Relaxed structures from a DFT study of the reaction SiHCl3(g) → SiHCl2* + Cl* (dissociative adsorption) at the two atoms of one dimer (bare Si and bare Si) on otherwise H-covered Si(001)-2×1, with one As atom in the nearest like top site that isn't bonded to the site

They can include metastable forms and reference structures, such as a clean host or a free molecule. Learned potentials proposed many of the starting structures, and made any amorphous part.

A slab (AsCl3H46Si112), relaxed in r2SCAN+rVV10 with the first 64 atoms held:
162
Lattice="15.3748 0 0 0 15.3748 0 0 0 27.5" pbc="T T F"
H 1.922 0.789 6
H 5.766 0.789 6
H 9.609 0.789 6
H 13.453 0.789 6
H 1.922 3.055 6
H 5.766 3.055 6
H 9.609 3.055 6
H 13.453 3.055 6
H 1.922 4.633 6
H 5.766 4.633 6
H 9.609 4.633 6
H 13.453 4.633 6
H 1.922 6.899 6
H 5.766 6.899 6
H 9.609 6.899 6
H 13.453 6.899 6
H 1.922 8.476 6
H 5.766 8.476 6
H 9.609 8.476 6
H 13.453 8.476 6
H 1.922 10.742 6
H 5.766 10.742 6
H 9.609 10.742 6
H 13.453 10.742 6
H 1.922 12.32 6
H 5.766 12.32 6
H 9.609 12.32 6
H 13.453 12.32 6
H 1.922 14.586 6
H 5.766 14.586 6
H 9.609 14.586 6
H 13.453 14.586 6
Si 1.922 1.922 6.968
Si 5.766 1.922 6.968
Si 9.609 1.922 6.968
Si 13.453 1.922 6.968
Si 1.922 5.766 6.968
Si 5.766 5.766 6.968
Si 9.609 5.766 6.968
Si 13.453 5.766 6.968
Si 1.922 9.609 6.968
Si 5.766 9.609 6.968
Si 9.609 9.609 6.968
Si 13.453 9.609 6.968
Si 1.922 13.453 6.968
Si 5.766 13.453 6.968
Si 9.609 13.453 6.968
Si 13.453 13.453 6.968
Si 0 1.922 8.327
Si 3.844 1.922 8.327
Si 7.687 1.922 8.327
Si 11.531 1.922 8.327
Si 0 5.766 8.327
Si 3.844 5.766 8.327
Si 7.687 5.766 8.327
Si 11.531 5.766 8.327
Si 0 9.609 8.327
Si 3.844 9.609 8.327
Si 7.687 9.609 8.327
Si 11.531 9.609 8.327
Si 0 13.453 8.327
Si 3.844 13.453 8.327
Si 7.687 13.453 8.327
Si 11.531 13.453 8.327
Si 3.88 0.001 9.689
Si 7.654 -0.001 9.683
Si 11.569 -0.002 9.681
Si 15.344 0.001 9.685
Si 3.87 3.844 9.683
Si 7.644 3.842 9.675
Si 11.567 3.844 9.678
Si 15.336 3.845 9.688
Si 3.88 7.684 9.69
Si 7.661 7.687 9.687
Si 11.572 7.688 9.684
Si 15.34 7.686 9.689
Si 3.873 11.531 9.684
Si 7.648 11.533 9.679
Si 11.566 11.533 9.68
Si 15.337 11.53 9.688
Si 9.603 3.839 10.929
Si 9.605 11.547 10.939
Si 9.612 15.368 10.949
Si 1.924 0 10.961
Si 1.918 3.843 10.96
Si 1.923 7.686 10.962
Si 9.618 7.698 10.96
Si 1.92 11.529 10.96
Si 5.772 0.003 11.135
Si 13.454 0.002 11.128
Si 5.758 3.84 11.122
Si 13.445 3.85 11.135
Si 5.777 7.68 11.134
Si 13.453 7.685 11.139
Si 5.763 11.531 11.125
Si 13.447 11.526 11.134
Si 9.62 1.923 12.242
Si 1.923 1.922 12.278
Si 1.918 5.763 12.278
Si 9.642 5.758 12.252
Si 1.923 9.609 12.279
Si 9.642 9.632 12.261
Si 1.922 13.452 12.276
Si 9.611 13.455 12.271
Si 5.773 1.933 12.538
Si 13.449 1.927 12.53
Si 5.766 5.751 12.539
Si 5.761 9.606 12.527
Si 13.438 9.606 12.544
Si 5.768 13.451 12.533
Si 13.453 13.454 12.527
Si 13.43 5.764 12.552
Si 7.833 1.955 13.738
Si 7.801 9.644 13.748
Si 0.108 1.923 13.771
Si 3.736 1.924 13.775
Si 11.406 1.923 13.757
Si 7.822 5.663 13.754
Si 0.101 5.763 13.77
Si 3.731 5.76 13.779
Si 11.389 5.818 13.805
Si 0.104 9.609 13.767
Si 3.734 9.608 13.778
Si 11.409 9.561 13.799
Si 0.109 13.451 13.769
Si 3.735 13.451 13.77
Si 7.802 13.457 13.769
Si 11.423 13.452 13.766
Si 8.749 7.663 14.548
Si 0.718 -0.001 14.988
Si 3.127 -0.001 14.99
Si 8.402 0.023 14.976
Si 10.808 0.002 14.98
Si 0.712 3.844 14.994
Si 3.121 3.841 15
Si 10.763 3.85 14.952
Si 0.704 7.686 14.985
Si 3.108 7.685 14.986
Si 0.716 11.529 14.99
Si 3.125 11.531 14.994
Si 8.439 11.541 14.997
Si 10.845 11.521 14.985
As 8.312 3.812 15.202
Si 10.955 7.691 15.203
H 0.184 -0.001 16.382
H 7.859 0.036 16.367
H 11.346 0.015 16.373
H 0.176 3.842 16.387
H 3.66 3.845 16.393
H 11.246 3.824 16.364
H 5.924 5.944 16.352
H 0.178 7.687 16.382
H 3.611 7.681 16.39
H 0.181 11.53 16.383
H 3.663 11.532 16.387
H 7.882 11.518 16.381
H 11.364 11.543 16.385
H 3.661 15.373 16.384
Cl 6.443 8.654 17.179
Si 6.272 6.661 17.587
Cl 8.053 6.003 18.294
Cl 4.825 6.368 18.976

A slab (AsCl3H46Si112), relaxed in r2SCAN+rVV10 with the first 64 atoms held:
162
Lattice="15.3748 0 0 0 15.3748 0 0 0 27.5" pbc="T T F"
H 1.922 0.789 6
H 5.766 0.789 6
H 9.609 0.789 6
H 13.453 0.789 6
H 1.922 3.055 6
H 5.766 3.055 6
H 9.609 3.055 6
H 13.453 3.055 6
H 1.922 4.633 6
H 5.766 4.633 6
H 9.609 4.633 6
H 13.453 4.633 6
H 1.922 6.899 6
H 5.766 6.899 6
H 9.609 6.899 6
H 13.453 6.899 6
H 1.922 8.476 6
H 5.766 8.476 6
H 9.609 8.476 6
H 13.453 8.476 6
H 1.922 10.742 6
H 5.766 10.742 6
H 9.609 10.742 6
H 13.453 10.742 6
H 1.922 12.32 6
H 5.766 12.32 6
H 9.609 12.32 6
H 13.453 12.32 6
H 1.922 14.586 6
H 5.766 14.586 6
H 9.609 14.586 6
H 13.453 14.586 6
Si 1.922 1.922 6.968
Si 5.766 1.922 6.968
Si 9.609 1.922 6.968
Si 13.453 1.922 6.968
Si 1.922 5.766 6.968
Si 5.766 5.766 6.968
Si 9.609 5.766 6.968
Si 13.453 5.766 6.968
Si 1.922 9.609 6.968
Si 5.766 9.609 6.968
Si 9.609 9.609 6.968
Si 13.453 9.609 6.968
Si 1.922 13.453 6.968
Si 5.766 13.453 6.968
Si 9.609 13.453 6.968
Si 13.453 13.453 6.968
Si 0 1.922 8.327
Si 3.844 1.922 8.327
Si 7.687 1.922 8.327
Si 11.531 1.922 8.327
Si 0 5.766 8.327
Si 3.844 5.766 8.327
Si 7.687 5.766 8.327
Si 11.531 5.766 8.327
Si 0 9.609 8.327
Si 3.844 9.609 8.327
Si 7.687 9.609 8.327
Si 11.531 9.609 8.327
Si 0 13.453 8.327
Si 3.844 13.453 8.327
Si 7.687 13.453 8.327
Si 11.531 13.453 8.327
Si 3.881 0.002 9.688
Si 7.654 -0.001 9.681
Si 11.568 -0.001 9.682
Si 15.344 0 9.684
Si 3.868 3.844 9.682
Si 7.645 3.842 9.674
Si 11.57 3.844 9.678
Si 15.337 3.846 9.689
Si 3.88 7.684 9.69
Si 7.664 7.687 9.689
Si 11.571 7.688 9.688
Si 15.34 7.686 9.69
Si 3.872 11.532 9.683
Si 7.647 11.534 9.676
Si 11.565 11.532 9.682
Si 15.337 11.53 9.687
Si 9.605 3.836 10.926
Si 9.601 11.544 10.941
Si 9.61 15.365 10.947
Si 1.924 0.001 10.959
Si 1.917 3.846 10.963
Si 1.922 7.685 10.963
Si 9.619 7.693 10.967
Si 1.919 11.531 10.958
Si 5.774 0.004 11.134
Si 13.455 0.001 11.126
Si 5.759 3.839 11.117
Si 13.448 3.853 11.138
Si 5.779 7.68 11.133
Si 13.453 7.683 11.143
Si 5.763 11.536 11.12
Si 13.448 11.526 11.135
Si 9.614 1.92 12.239
Si 1.924 1.922 12.276
Si 9.645 5.748 12.256
Si 1.917 5.765 12.285
Si 1.921 9.61 12.274
Si 9.633 9.631 12.268
Si 1.922 13.453 12.274
Si 9.611 13.453 12.271
Si 5.774 1.933 12.537
Si 13.453 1.926 12.527
Si 5.767 5.748 12.532
Si 5.758 9.613 12.519
Si 13.444 9.605 12.547
Si 5.767 13.453 12.531
Si 13.454 13.455 12.528
Si 13.438 5.764 12.564
Si 11.406 1.915 13.742
Si 7.832 1.959 13.744
Si 7.819 5.657 13.747
Si 0.111 1.923 13.77
Si 3.738 1.923 13.77
Si 0.108 5.767 13.79
Si 3.736 5.761 13.774
Si 11.395 5.804 13.814
Si 0.111 9.608 13.771
Si 3.734 9.612 13.767
Si 11.411 9.579 13.795
Si 7.785 9.658 13.758
Si 0.111 13.453 13.769
Si 3.735 13.453 13.768
Si 7.801 13.463 13.768
Si 11.423 13.455 13.766
Si 8.719 7.665 14.531
Si 10.758 3.829 14.946
Si 0.72 0 14.988
Si 3.128 0 14.988
Si 8.403 0.026 14.977
Si 10.809 0.004 14.979
Si 0.725 3.838 14.997
Si 3.13 3.84 14.994
Si 0.732 7.694 14.997
Si 3.138 7.689 14.988
Si 0.718 11.531 14.989
Si 3.127 11.533 14.989
Si 10.842 11.529 14.991
Si 8.437 11.553 15.003
As 8.312 3.817 15.211
Si 10.921 7.7 15.156
H 0.186 0 16.382
H 3.664 -0.001 16.381
H 7.861 0.034 16.369
H 11.351 0.025 16.37
H 11.238 3.744 16.356
H 0.207 3.815 16.395
H 3.668 3.839 16.386
H 0.219 7.714 16.397
H 3.68 7.693 16.379
H 0.185 11.532 16.383
H 3.666 11.531 16.381
H 7.883 11.532 16.389
H 11.364 11.547 16.39
Cl 13.404 5.764 17.356
H 10.524 5.839 17.667
Si 11.726 5.934 18.499
Cl 11.755 7.72 19.463
Cl 11.718 4.417 19.853

A slab (AsCl3H46Si112), relaxed in r2SCAN+rVV10 with the first 64 atoms held:
162
Lattice="15.3748 0 0 0 15.3748 0 0 0 27.5" pbc="T T F"
H 1.922 0.789 6
H 5.766 0.789 6
H 9.609 0.789 6
H 13.453 0.789 6
H 1.922 3.055 6
H 5.766 3.055 6
H 9.609 3.055 6
H 13.453 3.055 6
H 1.922 4.633 6
H 5.766 4.633 6
H 9.609 4.633 6
H 13.453 4.633 6
H 1.922 6.899 6
H 5.766 6.899 6
H 9.609 6.899 6
H 13.453 6.899 6
H 1.922 8.476 6
H 5.766 8.476 6
H 9.609 8.476 6
H 13.453 8.476 6
H 1.922 10.742 6
H 5.766 10.742 6
H 9.609 10.742 6
H 13.453 10.742 6
H 1.922 12.32 6
H 5.766 12.32 6
H 9.609 12.32 6
H 13.453 12.32 6
H 1.922 14.586 6
H 5.766 14.586 6
H 9.609 14.586 6
H 13.453 14.586 6
Si 1.922 1.922 6.968
Si 5.766 1.922 6.968
Si 9.609 1.922 6.968
Si 13.453 1.922 6.968
Si 1.922 5.766 6.968
Si 5.766 5.766 6.968
Si 9.609 5.766 6.968
Si 13.453 5.766 6.968
Si 1.922 9.609 6.968
Si 5.766 9.609 6.968
Si 9.609 9.609 6.968
Si 13.453 9.609 6.968
Si 1.922 13.453 6.968
Si 5.766 13.453 6.968
Si 9.609 13.453 6.968
Si 13.453 13.453 6.968
Si 0 1.922 8.327
Si 3.844 1.922 8.327
Si 7.687 1.922 8.327
Si 11.531 1.922 8.327
Si 0 5.766 8.327
Si 3.844 5.766 8.327
Si 7.687 5.766 8.327
Si 11.531 5.766 8.327
Si 0 9.609 8.327
Si 3.844 9.609 8.327
Si 7.687 9.609 8.327
Si 11.531 9.609 8.327
Si 0 13.453 8.327
Si 3.844 13.453 8.327
Si 7.687 13.453 8.327
Si 11.531 13.453 8.327
Si 3.88 0.001 9.689
Si 7.654 -0.001 9.683
Si 11.569 -0.001 9.681
Si 15.344 0.001 9.685
Si 3.869 3.844 9.682
Si 7.643 3.842 9.675
Si 11.567 3.844 9.677
Si 15.336 3.845 9.688
Si 3.88 7.685 9.69
Si 7.661 7.687 9.688
Si 11.571 7.688 9.685
Si 15.34 7.686 9.689
Si 3.873 11.531 9.684
Si 7.648 11.533 9.679
Si 11.566 11.533 9.68
Si 15.338 11.53 9.688
Si 9.603 3.838 10.928
Si 9.605 11.547 10.939
Si 9.612 15.368 10.948
Si 1.924 0.001 10.961
Si 1.918 3.843 10.96
Si 1.923 7.686 10.962
Si 9.618 7.698 10.961
Si 1.92 11.529 10.96
Si 5.772 0.003 11.134
Si 13.454 0.002 11.128
Si 5.758 3.841 11.121
Si 13.445 3.85 11.134
Si 5.777 7.68 11.134
Si 13.453 7.685 11.139
Si 5.763 11.531 11.125
Si 13.448 11.527 11.133
Si 9.62 1.922 12.241
Si 1.923 1.923 12.278
Si 1.918 5.763 12.278
Si 9.641 5.756 12.251
Si 1.923 9.608 12.279
Si 9.64 9.633 12.261
Si 1.922 13.452 12.276
Si 9.612 13.455 12.27
Si 5.772 1.933 12.537
Si 13.449 1.927 12.53
Si 5.766 5.751 12.539
Si 5.76 9.606 12.527
Si 13.439 9.606 12.543
Si 5.767 13.451 12.532
Si 13.453 13.455 12.527
Si 13.431 5.763 12.551
Si 7.833 1.955 13.737
Si 7.799 9.644 13.75
Si 0.108 1.923 13.771
Si 3.736 1.924 13.775
Si 11.406 1.923 13.756
Si 7.822 5.663 13.753
Si 0.101 5.763 13.77
Si 3.731 5.761 13.779
Si 11.39 5.815 13.803
Si 0.104 9.609 13.767
Si 3.734 9.608 13.779
Si 11.41 9.564 13.797
Si 0.109 13.452 13.769
Si 3.735 13.451 13.77
Si 7.801 13.458 13.767
Si 11.423 13.453 13.765
Si 8.745 7.664 14.549
Si 0.718 -0.001 14.988
Si 3.127 -0.001 14.99
Si 8.401 0.023 14.975
Si 10.808 0.002 14.98
Si 0.713 3.844 14.994
Si 3.121 3.841 14.999
Si 10.762 3.849 14.952
Si 0.704 7.686 14.985
Si 3.107 7.685 14.987
Si 0.716 11.529 14.99
Si 3.125 11.532 14.994
Si 8.438 11.542 14.997
Si 10.844 11.522 14.985
As 8.311 3.812 15.202
Si 10.953 7.691 15.191
H 5.951 5.956 16.328
H 0.184 -0.001 16.383
H 7.858 0.036 16.366
H 11.346 0.014 16.372
H 0.176 3.843 16.387
H 3.66 3.845 16.393
H 11.247 3.823 16.363
H 0.178 7.686 16.382
H 3.609 7.68 16.392
H 0.181 11.53 16.383
H 3.662 11.534 16.387
H 7.881 11.524 16.381
H 11.365 11.544 16.384
H 3.661 15.373 16.384
Cl 6.413 8.657 17.212
Si 6.286 6.654 17.576
Cl 8.083 6.018 18.266
Cl 4.851 6.301 18.964
